Relaxed crystal structures

Cu13Ga2 (P-1), relaxed in r2SCAN:
{"group": "P-1", "cell": {"a": 4.426, "b": 6.281, "c": 6.784, "alpha": 108.59, "beta": 96.23, "gamma": 89.6}, "sites": [["Cu", "1a", 0, 0, 0], ["Cu", "2i", 0.1366, 0.2668, 0.801], ["Cu", "2i", 0.2013, 0.4033, 0.195], ["Cu", "2i", 0.2701, 0.5327, 0.6028], ["Cu", "2i", 0.3342, 0.6661, 0.0011], ["Cu", "2i", 0.3943, 0.7987, 0.4], ["Cu", "2i", 0.4664, 0.9338, 0.8039], ["Ga", "2i", 0.073, 0.1417, 0.3947]]}

Ho2Th (R-3m), relaxed in r2SCAN:
{"group": "R-3m", "cell": {"a": 3.579, "c": 25.329}, "sites": [["Ho", "6c", 0, 0, 0.2235], ["Th", "3a", 0, 0, 0]]}

Ho2Th (Immm), relaxed in r2SCAN:
{"group": "Immm", "cell": {"a": 3.566, "b": 10.591, "c": 4.972}, "sites": [["Th", "2a", 0, 0, 0], ["Ho", "4g", 0, 0.3345, 0]]}

FeAl6 (Cmcm), relaxed in OFR2:
{"group": "Cmcm", "cell": {"a": 7.361, "b": 6.391, "c": 8.704}, "sites": [["Fe", "4c", 0, 0.0384, 0.25], ["Al", "8e", 0.177, 0, 0], ["Al", "8f", 0, 0.3535, 0.0993], ["Al", "8g", 0.182, 0.7087, 0.25]]}

Cu13Ga2 (C2/m), relaxed in r2SCAN:
{"group": "C2/m", "cell": {"a": 18.04, "b": 3.633, "c": 5.703, "beta": 108.44}, "sites": [["Cu", "2a", 0, 0, 0], ["Cu", "4i", 0.2006, 0, 0.0014], ["Cu", "4i", 0.401, 0, 0.0043], ["Cu", "4i", 0.3336, 0, 0.3273], ["Cu", "4i", 0.532, 0, 0.3325], ["Cu", "4i", 0.7336, 0, 0.3318], ["Cu", "4i", 0.9334, 0, 0.3343], ["Ga", "4i", 0.1335, 0, 0.3335]]}

Ho2Th (P-3m1), relaxed in r2SCAN:
{"group": "P-3m1", "cell": {"a": 3.563, "c": 8.562}, "sites": [["Th", "1a", 0, 0, 0], ["Ho", "2d", "1/3", "2/3", 0.3277]]}
